Relaxed surfaces of NaCr5Se8C9 (C2/m)

Miller indices refer to the conventional cell with roughly a = 12.6 Å, b = 7.3 Å, c = 16.1 Å, beta = 88.5°. A slab's termination, or an adsorbate's site, needn't be the most stable one. Unless it was free, the lattice is the bulk crystal's, which may come from another functional.

A (001) slab (36 C, 20 Cr, 4 Na and 32 Se atoms), relaxed in LDA with the first 32 atoms held:
92
Lattice="7.2698 0 0 0 12.551 0 0 0 28.5138" pbc="T T F"
Se 0 4.336 11.674
Se 3.635 4.337 11.684
Se 0 10.612 11.684
Se 3.635 10.611 11.674
Se 1.822 1.182 11.876
Se 5.448 1.182 11.876
Se 1.813 7.457 11.876
Se 5.456 7.457 11.876
Cr 1.817 3.335 13.067
Cr 5.452 3.335 13.067
Cr 1.817 9.611 13.067
Cr 5.452 9.611 13.067
Se 1.813 5.489 14.257
Se 5.456 5.489 14.257
Se 1.822 11.764 14.257
Se 5.448 11.764 14.257
Se 0 2.334 14.449
Se 3.635 8.609 14.449
Se 3.635 2.335 14.459
Se 0 8.61 14.459
Cr 0 0.049 15.669
Cr 3.635 0.045 15.685
Cr 1.81 3.549 15.749
Cr 5.46 3.549 15.749
Cr 0 6.321 15.685
Cr 3.635 6.325 15.669
Cr 1.825 9.824 15.749
Cr 5.445 9.824 15.749
Se 1.786 1.259 16.885
Se 5.483 1.259 16.885
Se 1.849 7.535 16.885
Se 5.421 7.535 16.885
Na 0 4.567 7.425
Na 3.635 10.842 7.425
Se 0 2.245 8.961
Se 3.635 2.26 8.954
Se 0 8.536 8.954
Se 3.635 8.521 8.961
Se 1.844 5.409 9.245
Se 5.426 5.409 9.245
Se 1.791 11.685 9.245
Se 5.479 11.685 9.245
Cr 1.826 3.124 10.387
Cr 5.444 3.124 10.387
Cr 1.809 9.4 10.387
Cr 5.461 9.4 10.387
Cr 0 0.345 10.459
Cr 3.635 0.348 10.45
Cr 0 6.624 10.45
Cr 3.635 6.62 10.459
Se 0 4.409 17.185
Se 3.635 4.433 17.173
Se 0 10.708 17.173
Se 3.635 10.685 17.185
Na 3.635 2.088 18.726
Na 0 8.363 18.726
C 1.209 0.698 21.082
C 3.635 0.697 21.097
C 6.06 0.698 21.082
C 0 1.395 21.078
C 2.421 1.394 21.098
C 4.849 1.394 21.098
C 0 2.791 21.073
C 2.421 2.792 21.097
C 4.849 2.792 21.097
C 1.209 3.489 21.075
C 3.635 3.49 21.099
C 6.06 3.489 21.075
C 1.212 4.883 21.074
C 3.635 4.886 21.084
C 6.058 4.883 21.074
C 0 5.577 21.076
C 2.423 5.579 21.08
C 4.846 5.579 21.08
C 0 6.972 21.097
C 2.426 6.974 21.082
C 4.844 6.974 21.082
C 1.214 7.67 21.098
C 3.635 7.671 21.078
C 6.056 7.67 21.098
C 1.214 9.068 21.097
C 3.635 9.067 21.073
C 6.056 9.068 21.097
C 0 9.765 21.099
C 2.426 9.764 21.075
C 4.844 9.764 21.075
C 0 11.161 21.084
C 2.423 11.159 21.074
C 4.846 11.159 21.074
C 1.211 11.855 21.08
C 3.635 11.852 21.076
C 6.058 11.855 21.08
